Relaxed surfaces of LaRhO3 (Pnma)

Miller indices refer to the conventional cell with roughly a = 5.7 Å, b = 7.9 Å, c = 5.5 Å. A slab's termination, or an adsorbate's site, needn't be the most stable one. Unless it was free, the lattice is the bulk crystal's, which may come from another functional.

A (100) slab (8 La, 24 O and 8 Rh atoms), relaxed in r2SCAN:
40
Lattice="5.5165 0 0 0 7.9039 0 0 0 26.5694" pbc="T T F"
O 0.921 4.104 7.992
O 0.921 7.752 7.992
La 0.014 1.976 8.608
O 3.149 5.928 8.808
Rh 2.586 4.04 9.047
Rh 2.586 7.815 9.047
O 2.242 1.976 9.128
La 0.021 5.928 9.163
O 4.444 0.374 10.113
O 4.444 3.578 10.113
O 1.782 4.289 10.823
O 1.782 7.567 10.823
La 2.947 1.976 11.478
O 5.05 5.928 11.599
Rh 0.044 3.953 11.807
Rh 0.044 7.902 11.807
O 0.579 1.976 11.937
La 2.776 5.928 12.259
O 3.898 0.377 13.012
O 3.898 3.575 13.012
O 1.14 4.329 13.558
O 1.14 7.527 13.558
La 0.018 1.976 14.311
O 3.337 5.928 14.633
Rh 2.803 0.001 14.763
Rh 2.803 3.95 14.763
O 2.292 1.976 14.971
La 0.189 5.928 15.091
O 4.54 0.337 15.746
O 4.54 3.615 15.746
O 1.686 4.326 16.457
O 1.686 7.53 16.457
La 2.779 1.976 17.406
O 5 5.928 17.441
Rh 5.345 0.089 17.523
Rh 5.345 3.863 17.523
O 0.391 1.976 17.761
La 2.772 5.928 17.961
O 3.679 0.152 18.577
O 3.679 3.8 18.577

A (001) slab (8 La, 24 O and 8 Rh atoms), relaxed in r2SCAN:
40
Lattice="5.7495 0 0 0 7.9039 0 0 0 26.0689" pbc="T T F"
O 4.769 0.154 7.993
O 4.769 3.798 7.993
O 3.024 5.928 8.488
La 0.173 1.976 8.792
La 5.456 5.928 8.821
Rh 3.06 3.982 9.018
Rh 3.06 7.874 9.018
O 2.656 1.976 9.233
O 1.174 4.318 9.984
O 1.174 7.538 9.984
O 3.978 4.31 10.725
O 3.978 7.546 10.725
O 5.546 1.976 11.089
Rh 5.73 0.007 11.645
Rh 5.73 3.945 11.645
La 2.428 5.928 11.565
La 3.114 1.976 11.687
O 0.087 5.928 12.196
O 1.67 0.424 12.758
O 1.67 3.528 12.758
O 4.545 0.424 13.311
O 4.545 3.528 13.311
O 2.961 5.928 13.873
Rh 2.855 0.007 14.424
La 0.24 1.976 14.382
Rh 2.855 3.945 14.424
La 5.302 5.928 14.504
O 2.672 1.976 14.98
O 1.104 4.31 15.344
O 1.104 7.546 15.344
O 4.049 4.318 16.085
O 4.049 7.538 16.085
O 5.531 1.976 16.835
Rh 0.186 3.982 17.051
Rh 0.186 7.874 17.051
La 2.581 5.928 17.248
La 3.048 1.976 17.277
O 0.149 5.928 17.581
O 1.894 0.154 18.076
O 1.894 3.798 18.076

A (121) slab (16 La, 48 O and 16 Rh atoms), relaxed in r2SCAN:
80
Lattice="7.968 0 0 -0.3294 11.2184 0 0 0 26.4506" pbc="T T F"
O 3.93 1.836 8.018
O -0.07 3.715 8.015
O 4.06 7.392 8.078
O -0.195 9.28 8.09
O 2.032 5.476 8.494
La 1.993 2.867 8.806
La 5.894 2.923 8.883
O 6.206 0.532 9.05
La 2.101 8.367 9.037
Rh 4.205 0.166 9.094
Rh 0.146 5.393 9.098
Rh 3.907 5.705 9.115
La 6.066 8.134 9.131
Rh -0.144 10.975 9.099
O 1.886 10.702 9.179
O 6.004 5.537 9.514
O 0.286 7.233 10.075
O 4.355 9.563 10.1
O 0.592 1.567 10.198
O 3.657 3.88 10.166
O 3.463 6.771 10.705
O 3.869 1.01 10.83
O 0.408 4.49 10.825
O 7.528 10.034 10.809
O 6.122 2.77 11.235
La 6.037 0.152 11.619
La 1.893 0.078 11.717
Rh 0.143 2.738 11.816
Rh 4.136 2.756 11.805
O 6.002 7.797 11.77
Rh 0.037 8.325 11.786
Rh 4.024 8.379 11.769
O 2.026 8.923 11.778
La 6.31 5.446 11.933
La 2.239 5.336 12.1
O 2.134 2.729 12.371
O 4.386 4.466 12.916
O 7.791 1.052 12.981
O 0.468 6.686 12.973
O 4.498 9.932 13.031
O 7.618 3.95 13.42
O 4.655 1.611 13.47
O 3.681 7.196 13.478
O -0.237 9.416 13.535
O 2.015 11.153 14.079
La 1.91 8.545 14.35
La 5.807 8.436 14.517
Rh 0.013 11.125 14.645
Rh 4.006 11.143 14.635
La 2.585 2.585 14.734
O 2.123 4.959 14.673
Rh 0.124 5.502 14.682
Rh 4.111 5.557 14.665
O 6.114 6.085 14.681
La 6.409 2.511 14.832
O 5.995 11.111 15.216
O 0.609 1.653 15.621
O 4.589 3.847 15.642
O 3.741 9.392 15.626
O 0.685 7.11 15.746
O 3.886 1.096 16.253
O 0.491 10.002 16.285
O 7.762 4.319 16.351
O 3.862 6.649 16.376
O 6.113 8.344 16.937
O 2.263 3.179 17.272
La 6.051 5.747 17.32
Rh 0.242 8.176 17.336
O 6.24 2.131 17.401
Rh 0.273 2.497 17.357
Rh 4.293 2.906 17.352
La 2.048 5.515 17.414
Rh 4.003 8.488 17.353
La 2.156 11.014 17.644
La 6.222 10.958 17.568
O 2.117 8.405 17.957
O 0.548 0.827 18.432
O 4.343 4.601 18.361
O 0.089 6.489 18.373
O 4.219 10.166 18.436

A (301) slab (24 La, 72 O and 24 Rh atoms), relaxed in r2SCAN with the first 53 atoms held:
120
Lattice="7.9039 0 0 0 17.5199 0 0 0 27.146" pbc="T T F"
O 5.928 11.535 11.441
Rh 0 3.324 11.485
Rh 3.952 3.324 11.485
Rh 0 12.084 11.485
Rh 3.952 12.084 11.485
O 1.976 12.633 11.53
O 0.39 16.085 11.655
O 3.562 16.085 11.655
O 5.928 3.783 11.791
O 4.342 1.358 12.022
O 7.514 1.358 12.022
La 5.928 14.724 12.028
La 5.928 6.128 12.085
La 1.976 5.732 12.696
O 0.39 10.502 12.759
O 3.562 10.502 12.759
La 1.976 14.655 12.753
O 1.976 8.077 12.99
O 4.342 13.294 13.126
O 7.514 13.294 13.126
O 1.976 0.324 13.34
Rh 0 8.535 13.296
Rh 3.952 8.535 13.296
O 5.928 16.746 13.251
Rh 0 17.295 13.296
Rh 3.952 17.295 13.296
O 0.39 3.776 13.466
O 3.562 3.776 13.466
O 5.928 8.994 13.601
La 5.928 2.415 13.838
O 4.342 6.569 13.833
O 7.514 6.569 13.833
La 5.928 11.339 13.895
La 1.976 10.943 14.507
La 1.976 2.346 14.564
O 0.39 15.713 14.569
O 3.562 15.713 14.569
O 1.976 13.288 14.801
O 4.342 0.985 14.936
O 7.514 0.985 14.936
O 5.928 4.437 15.061
Rh 0 4.986 15.106
Rh 3.952 4.986 15.106
Rh 0 13.746 15.106
Rh 3.952 13.746 15.106
O 1.976 5.535 15.151
O 0.39 8.987 15.276
O 3.562 8.987 15.276
O 5.928 14.205 15.411
La 5.928 7.626 15.649
O 4.342 11.78 15.643
O 7.514 11.78 15.643
La 5.928 16.55 15.705
O 1.976 1.984 7.74
O 5.928 1.773 7.821
Rh 0.106 1.696 8.11
Rh 3.846 1.696 8.11
O 0.153 5.465 8.091
O 3.799 5.465 8.091
La 5.928 4.35 8.25
La 1.976 4.333 8.983
La 1.976 12.746 9.247
O 0.219 0.071 9.334
O 3.732 0.071 9.334
O 1.976 15.13 9.335
O 4.322 3.005 9.537
O 7.534 3.005 9.537
O 5.928 6.227 9.641
Rh 0.057 6.678 9.661
Rh 3.895 6.678 9.661
O 1.976 7.277 9.666
Rh 0.048 15.59 9.748
Rh 3.904 15.59 9.748
O 0.35 10.857 9.859
O 3.602 10.857 9.859
O 5.928 16.022 10.036
O 4.149 13.612 10.132
O 7.707 13.612 10.132
La 5.928 0.863 10.208
La 5.928 9.633 10.31
La 1.976 0.536 10.843
La 1.976 9.386 10.914
O 1.976 2.926 11.064
O 0.342 5.301 11.055
O 3.61 5.301 11.055
O 4.337 8.108 11.253
O 7.519 8.108 11.253
O 0.386 3.375 16.324
O 3.566 3.375 16.324
La 1.976 7.679 16.488
La 1.976 16.053 16.491
O 1.976 0.983 16.616
O 4.31 6.255 16.639
O 7.546 6.255 16.639
Rh 4.026 1.297 16.837
Rh 7.83 1.297 16.837
O 5.928 9.696 16.807
Rh 3.984 10.202 16.925
Rh 7.872 10.202 16.925
O 1.976 10.663 16.914
O 0.41 14.057 17.108
O 3.542 14.057 17.108
O 5.928 1.747 17.217
O 4.137 16.956 17.289
O 7.719 16.956 17.289
La 5.928 12.794 17.418
La 5.928 4.139 17.613
La 1.976 12.601 18.027
La 1.976 3.906 18.104
O 0.132 8.609 18.246
O 3.82 8.609 18.246
O 1.976 6.183 18.31
Rh 4.031 6.527 18.557
Rh 7.825 6.527 18.557
O 4.358 11.385 18.562
O 7.498 11.385 18.562
O 4.092 4.576 18.993
O 7.764 4.576 18.993
O 5.928 6.957 18.984
La 5.928 9.418 19.126

A (210) slab (16 La, 48 O and 16 Rh atoms), relaxed in r2SCAN:
80
Lattice="5.5165 0 0 0 16.821 0 0 0 26.4464" pbc="T T F"
O 5.288 14.687 8.079
O 0.863 4.784 8.199
O 1.825 12.773 8.156
Rh 5.245 16.559 8.403
O 3.169 6.466 8.456
O 3.854 0.887 8.732
La 5.444 6.955 8.722
La 2.745 14.7 8.839
O 4.466 9.179 8.913
Rh 2.575 4.847 9.231
Rh 0.15 13.074 9.202
La 2.844 10.789 9.332
La 5.436 3.036 9.376
O 1.353 16.717 9.419
O 1.57 8.755 9.609
O 2.107 2.857 10
O 0.619 11.31 10.08
O 3.839 13.085 10.314
Rh 2.807 0.98 10.416
O 4.36 4.761 10.41
Rh 5.512 9.45 10.594
O 1.071 14.031 10.706
O 1.712 5.578 10.841
O 3.371 15.832 10.926
O 5.013 7.481 11.034
O 4.508 1.762 11.313
La 2.67 7.697 11.442
O 3.731 10.204 11.497
La 0.136 16.096 11.532
Rh 5.49 5.665 11.888
Rh 2.788 14.052 11.861
O 1.711 1.149 12.193
La 2.831 3.702 12.208
La 5.4 12.064 12.23
O 1.064 9.683 12.379
O 0.502 3.872 12.735
O 2.202 12.315 12.761
O 3.832 5.694 13.119
O 4.469 14.126 13.096
Rh 5.501 1.939 13.157
O 1.073 6.647 13.327
Rh 2.743 10.402 13.29
O 1.71 15.036 13.35
O 4.961 0.026 13.685
O 3.26 8.468 13.711
O 3.823 2.658 14.067
La 2.642 0.277 14.216
La 0.073 8.639 14.238
O 4.469 11.191 14.253
Rh 2.731 6.676 14.558
Rh 0.03 15.11 14.586
O 0.973 2.137 14.949
La 2.895 13.066 14.914
La 5.429 4.644 15.005
O 1.75 10.579 15.133
O 2.255 4.86 15.412
O 0.613 13.33 15.52
O 4.471 6.763 15.606
O 3.829 15.131 15.741
Rh 2.754 2.891 15.852
O 1.602 7.58 16.036
Rh 0.048 11.36 16.031
O 1.081 16.077 16.133
O 3.377 1.031 16.366
O 4.865 9.484 16.446
O 4.328 3.586 16.838
O 4.111 12.445 17.027
La 0.086 1.552 17.115
La 2.678 9.305 17.07
Rh 5.334 7.494 17.215
Rh 2.908 16.088 17.245
O 1.707 3.162 17.534
La 5.504 14.462 17.607
La 2.685 5.386 17.724
O 1.096 11.454 17.714
O 0.41 5.875 17.991
Rh 2.486 12.603 18.043
O 3.622 7.557 18.248
O 4.583 16.389 18.29
O 2.53 14.475 18.368

A (210) slab (16 La, 48 O and 16 Rh atoms), relaxed in r2SCAN:
80
Lattice="5.5165 0 0 0 16.821 0 0 0 26.4464" pbc="T T F"
O 5.273 14.679 8.048
O 1.814 12.77 8.137
O 0.873 4.77 8.226
Rh 5.24 16.531 8.417
O 3.146 6.492 8.539
O 3.861 0.883 8.741
La 5.445 6.955 8.741
La 2.725 14.692 8.837
O 4.442 9.158 8.925
Rh 0.12 13.071 9.17
Rh 2.574 4.836 9.253
La 2.835 10.811 9.321
La 5.438 3.002 9.406
O 1.345 16.737 9.428
O 1.557 8.762 9.591
O 2.118 2.859 10.014
O 0.6 11.308 10.056
O 3.825 13.082 10.298
Rh 2.814 0.975 10.43
O 4.363 4.745 10.425
Rh 5.508 9.453 10.586
O 1.08 14.031 10.696
O 1.724 5.572 10.861
O 3.376 15.833 10.925
O 5.03 7.476 11.043
O 4.514 1.757 11.331
La 2.682 7.709 11.408
O 3.733 10.208 11.485
La 0.143 16.085 11.541
Rh 5.498 5.658 11.9
Rh 2.791 14.059 11.858
O 1.717 1.148 12.211
La 2.837 3.691 12.234
La 5.406 12.078 12.211
O 1.072 9.695 12.36
O 0.507 3.872 12.757
O 2.206 12.317 12.753
O 3.849 5.685 13.131
O 4.484 14.13 13.092
Rh 5.508 1.934 13.172
O 1.091 6.656 13.316
Rh 2.75 10.407 13.275
O 1.725 15.032 13.355
O 4.964 0.024 13.694
O 3.266 8.469 13.689
O 3.83 2.646 14.087
La 2.648 0.263 14.235
La 0.079 8.65 14.212
O 4.476 11.193 14.236
Rh 2.74 6.683 14.547
Rh 0.032 15.103 14.589
La 2.901 13.077 14.906
O 0.974 2.133 14.962
La 5.44 4.632 15.039
O 1.755 10.583 15.116
O 2.272 4.865 15.404
O 0.618 13.329 15.521
O 4.482 6.769 15.585
O 3.839 15.131 15.75
Rh 2.75 2.888 15.861
O 1.605 7.596 16.021
Rh 0.056 11.366 16.016
O 1.067 16.08 16.148
O 3.358 1.033 16.391
O 4.876 9.482 16.432
O 4.315 3.579 16.856
La 2.68 9.339 17.041
O 4.104 12.425 17.019
La 0.077 1.53 17.126
Rh 5.332 7.505 17.194
Rh 2.878 16.091 17.276
O 1.683 3.183 17.521
La 5.483 14.47 17.61
La 2.687 5.386 17.705
O 1.103 11.457 17.705
O 0.388 5.849 17.907
Rh 2.482 12.631 18.03
O 3.631 7.571 18.22
O 4.573 16.392 18.31
O 2.514 14.483 18.399

A (011) slab (24 La, 72 O and 24 Rh atoms), relaxed in r2SCAN with the first 44 atoms held:
120
Lattice="9.6387 0 0 0 11.499 0 0 0 29.211" pbc="T T F"
Rh 3.324 0 12.344
Rh 8.143 2.875 12.344
Rh 3.324 5.75 12.344
Rh 8.143 8.624 12.344
O 5.25 0.138 13.037
O 0.43 2.737 13.037
O 5.25 5.888 13.037
O 0.43 8.486 13.037
La 0.076 0.354 13.545
La 4.895 2.521 13.545
O 3.028 4.027 13.45
O 7.847 4.597 13.45
La 0.076 6.103 13.545
La 4.895 8.27 13.545
O 3.028 9.777 13.45
O 7.847 10.346 13.45
O 2.682 1.153 13.946
O 7.501 1.722 13.946
O 2.682 6.902 13.946
O 7.501 7.472 13.946
Rh 6.565 0 14.606
Rh 1.745 2.875 14.606
Rh 6.565 5.75 14.606
Rh 1.745 8.624 14.606
O 5.629 4.027 15.265
O 0.809 4.597 15.265
O 5.629 9.777 15.265
O 0.809 10.346 15.265
La 8.235 3.229 15.666
La 3.415 5.396 15.666
La 8.235 8.978 15.666
La 3.415 11.145 15.666
O 5.283 1.153 15.761
O 0.463 1.722 15.761
O 5.283 6.902 15.761
O 0.463 7.472 15.761
O 3.061 3.013 16.174
O 7.88 5.611 16.174
O 3.061 8.762 16.174
O 7.88 11.361 16.174
Rh 0.167 0 16.867
Rh 4.986 2.875 16.867
Rh 0.167 5.75 16.867
Rh 4.986 8.624 16.867
Rh 1.94 8.74 8.367
Rh 6.759 11.384 8.367
O 8.508 0.283 8.453
O 3.689 8.341 8.453
O 3.649 2.867 8.616
O 8.468 5.757 8.616
O 6.044 9.626 8.564
O 1.225 10.498 8.564
La 8.644 3.452 8.677
La 3.825 5.172 8.677
La 3.036 0.617 9.112
O 6.308 3.873 9.064
O 1.489 4.751 9.064
La 7.856 8.007 9.112
O 5.519 0.932 9.403
O 0.934 1.786 9.395
O 5.753 6.838 9.395
O 0.7 7.692 9.403
Rh 0.053 0.073 9.997
Rh 4.872 8.551 9.997
Rh 5.025 2.746 10.095
Rh 0.206 5.878 10.095
O 8.679 9.78 10.651
O 3.859 10.344 10.651
O 8.911 4.084 10.805
O 4.092 4.54 10.805
La 1.764 3.299 11.124
La 6.584 5.325 11.124
O 3.57 1.704 11.233
O 8.389 6.921 11.233
O 8.491 1.102 11.319
O 3.672 7.523 11.319
La 1.783 8.955 11.261
La 6.602 11.168 11.261
O 6.218 8.778 11.59
O 1.398 11.346 11.59
O 6.246 2.905 11.708
O 1.426 5.719 11.708
O 2.063 0.189 17.52
O 6.882 8.435 17.52
O 6.925 2.841 17.57
O 2.105 5.783 17.57
La 1.662 2.582 17.901
O 9.471 4.008 17.872
O 4.651 4.616 17.872
La 6.481 6.042 17.901
O 9.502 9.764 18.007
O 4.683 10.36 18.007
La 6.632 0.437 18.205
La 1.812 8.187 18.205
O 4.395 1.714 18.446
O 9.215 6.911 18.446
O 9.139 1.175 18.557
O 4.319 7.449 18.557
Rh 3.316 0.029 19.107
Rh 8.136 8.595 19.107
Rh 8.179 3.077 19.204
Rh 3.36 5.548 19.204
O 2.753 3.733 19.791
O 7.573 4.892 19.791
O 2.455 9.878 19.817
O 7.275 10.245 19.817
La 5.105 9.234 20.111
La 0.286 10.889 20.111
O 6.849 2.016 20.207
O 2.03 6.608 20.207
O 9.567 8.65 20.54
O 4.748 11.473 20.54
O 2.217 1.1 20.551
La 4.734 2.292 20.618
La 9.553 6.333 20.618
O 7.036 7.524 20.551
Rh 1.388 2.834 20.832
O 9.281 3.165 20.786
O 4.461 5.46 20.786
Rh 6.208 5.791 20.832

A (111) slab (12 La, 36 O and 12 Rh atoms), relaxed in r2SCAN with the first 23 atoms held:
60
Lattice="7.968 0 0 3.8193 8.8497 0 0 0 26.7792" pbc="T T F"
O 2.153 1.204 11.414
O 8.465 6.522 11.375
O 8.601 3.634 11.849
La 6.374 7.847 12.27
O 6.144 5.107 12.45
La 10.238 7.791 12.382
O 3.879 3.288 12.536
O 4.646 0.505 12.802
Rh 4.149 5.269 12.996
Rh 8.133 5.269 12.996
O 7.8 1.183 13.19
O 10.121 5.43 13.542
O 4.418 7.25 13.456
La 6.028 2.747 13.61
La 1.924 2.691 13.722
O 7.664 6.904 14.143
O 2.325 0.484 14.578
O 7.8 4.016 14.617
Rh 4.149 8.798 14.774
Rh 8.133 8.798 14.774
O 4.646 4.731 14.93
O 10.121 8.263 14.969
O 4.782 1.844 15.404
O 4.154 8.493 7.96
La 6.518 0.801 8.794
O 9.94 6.866 8.845
La 2.168 0.685 8.988
O 7.657 5.1 9.043
O 8.459 2.279 9.267
Rh 3.888 7.089 9.428
O 3.734 2.933 9.496
Rh 8.032 6.988 9.485
O 4.458 0.222 9.771
La 9.74 4.435 9.938
O 5.955 7.243 9.959
La 5.683 4.577 10.181
O 11.493 8.739 10.639
O 6.155 2.312 10.902
O 3.607 5.711 11.005
Rh 8.146 1.75 11.232
Rh 4.16 1.782 11.156
La 10.512 5.986 15.92
O 8.035 1.527 16.037
La 6.324 5.914 15.982
O 2.312 3.302 16.067
O 4.695 7.617 16.282
Rh 8.191 3.499 16.507
Rh 4.362 3.438 16.602
O 7.837 8.359 16.744
O 8.511 5.419 16.994
O 6.328 3.575 17.12
La 2.212 1.015 17.272
La 6.158 0.86 17.426
O 4.16 5.26 17.497
O 10.178 7.399 17.925
O 4.157 2.118 18.047
Rh 8.03 6.986 18.152
Rh 4.289 7.265 18.173
O 0.379 0.325 18.597
O 6.217 7.159 18.671
